Relaxed structures: F-43m CdTe(110) on I4mm BaSrTi2O6(100) [perovskite (110)]

3 cells of CdTe(110) on 2 of BaSrTi2O6(100), with [1-1-2] along [001]; the film is strained by −0.8% and −1.3% in the plane and +1.2% along its normal. The learned potential PET-MAD placed the film on the substrate, for up to three pairs of terminations. DFT then relaxed up to 6 Å on each side of the interface, with the rest of the substrate held and the rest of the film rigid, and the same atoms of each slab alone.

The strained slab of F-43m CdTe(110) alone (30 Cd and 30 Te atoms), relaxed in r2SCAN+rVV10:
60
Lattice="0 7.928 0 -11.1542 0 0 0 0 34.56" pbc="T T F"
Te -0.02 0.126 6.564
Te -3.738 2.769 6.564
Te -7.457 5.412 6.564
Cd -1.108 2.533 7.385
Cd -4.826 5.176 7.385
Cd -8.544 7.818 7.385
Cd -4.509 1.666 9.021
Cd -8.227 4.309 9.021
Cd -0.791 6.951 9.021
Te -7.334 1.626 9.163
Te -11.052 4.269 9.163
Te -3.616 6.912 9.163
Te -11.083 0.256 11.444
Cd -8.272 0.279 11.444
Te -3.647 2.898 11.444
Cd -0.836 2.922 11.444
Te -7.365 5.541 11.444
Cd -4.554 5.565 11.444
Te -7.365 1.577 13.779
Cd -4.554 1.601 13.779
Te -11.083 4.22 13.779
Cd -8.272 4.243 13.779
Te -3.647 6.862 13.779
Cd -0.836 6.886 13.779
Te -11.083 0.256 16.114
Cd -8.272 0.279 16.114
Te -3.647 2.898 16.114
Cd -0.836 2.922 16.114
Te -7.365 5.541 16.114
Cd -4.554 5.565 16.114
Te -7.365 1.577 18.449
Cd -4.554 1.601 18.449
Te -11.083 4.22 18.449
Cd -8.272 4.243 18.449
Te -3.647 6.862 18.449
Cd -0.836 6.886 18.449
Te -11.083 0.256 20.784
Cd -8.272 0.279 20.784
Te -3.647 2.898 20.784
Cd -0.836 2.922 20.784
Te -7.365 5.541 20.784
Cd -4.554 5.565 20.784
Te -7.365 1.577 23.119
Cd -4.554 1.601 23.119
Te -11.083 4.22 23.119
Cd -8.272 4.243 23.119
Te -3.647 6.862 23.119
Cd -0.836 6.886 23.119
Te -11.046 0.304 25.398
Te -3.61 2.947 25.398
Te -7.329 5.59 25.398
Cd -8.225 0.342 25.541
Cd -0.789 2.985 25.541
Cd -4.507 5.628 25.541
Cd -4.823 1.214 27.174
Cd -8.541 3.857 27.174
Cd -1.105 6.5 27.174
Te -7.451 1.452 27.996
Te -0.015 4.094 27.996
Te -3.733 6.737 27.996
